Relaxed structures from a DFT study of the reaction Ni(CO)4* → Ni(CO)3* + CO* on Al/Ni-terminated NiAl(110) precovered with 6.4 CO per nm²

They can include metastable forms and reference structures, such as a clean host or a free molecule. Learned potentials proposed many of the starting structures, and made any amorphous part.

A slab (Al32C6Ni32O6), relaxed in rev-vdW-DF2 with the first 32 atoms held:
76
Lattice="9.9787 0 0 -3.3262 9.408 0 0 0 25" pbc="T T F"
Ni 0 0 6
Al 2.495 0 6
Ni 4.989 0 6
Al 7.484 0 6
Al -0.832 2.352 6
Ni 1.663 2.352 6
Al 4.158 2.352 6
Ni 6.652 2.352 6
Ni -1.663 4.704 6
Al 0.832 4.704 6
Ni 3.326 4.704 6
Al 5.821 4.704 6
Al -2.495 7.056 6
Ni 0 7.056 6
Al 2.495 7.056 6
Ni 4.989 7.056 6
Al 0.832 1.176 8.037
Ni 3.326 1.176 8.037
Al 5.821 1.176 8.037
Ni 8.316 1.176 8.037
Ni 0 3.528 8.037
Al 2.495 3.528 8.037
Ni 4.989 3.528 8.037
Al 7.484 3.528 8.037
Al -0.832 5.88 8.037
Ni 1.663 5.88 8.037
Al 4.158 5.88 8.037
Ni 6.653 5.88 8.037
Ni -1.663 8.232 8.037
Al 0.832 8.232 8.037
Ni 3.326 8.232 8.037
Al 5.821 8.232 8.037
Ni 0.014 0 10.021
Ni 5.003 0.001 10.021
Ni 1.649 2.348 10.024
Ni 6.639 2.348 10.023
Al -0.826 2.372 10.052
Al 4.164 2.372 10.051
Al 0.817 4.702 10.095
Ni 3.306 4.7 10.1
Al 5.806 4.702 10.095
Ni 8.295 4.699 10.1
Al -2.476 7.055 10.096
Ni 0.025 7.058 10.101
Al 2.514 7.055 10.095
Ni 5.014 7.058 10.101
Al -0.836 9.384 10.052
Al 4.153 9.384 10.052
Ni 3.33 1.172 11.92
Ni 8.319 1.172 11.92
Al 0.836 1.17 12.084
Al 5.825 1.171 12.083
Al 2.428 3.478 12.078
Al 7.418 3.478 12.078
Al -0.828 5.875 12.082
Al 4.162 5.876 12.083
Al 0.907 8.276 12.079
Al 5.896 8.275 12.08
Ni -0.101 3.484 12.235
Ni 4.888 3.485 12.235
Ni 1.667 5.876 12.205
Ni 6.657 5.875 12.206
Ni -1.551 8.264 12.238
Ni 3.437 8.265 12.238
C -0.255 3.391 13.992
C 4.731 3.39 13.992
C 1.664 5.871 13.975
C 6.659 5.865 13.975
C -1.392 8.34 13.996
C 3.591 8.345 13.996
O -0.364 3.305 15.139
O 4.619 3.302 15.138
O 1.662 5.866 15.13
O 6.661 5.857 15.13
O -1.279 8.414 15.144
O 3.699 8.422 15.144
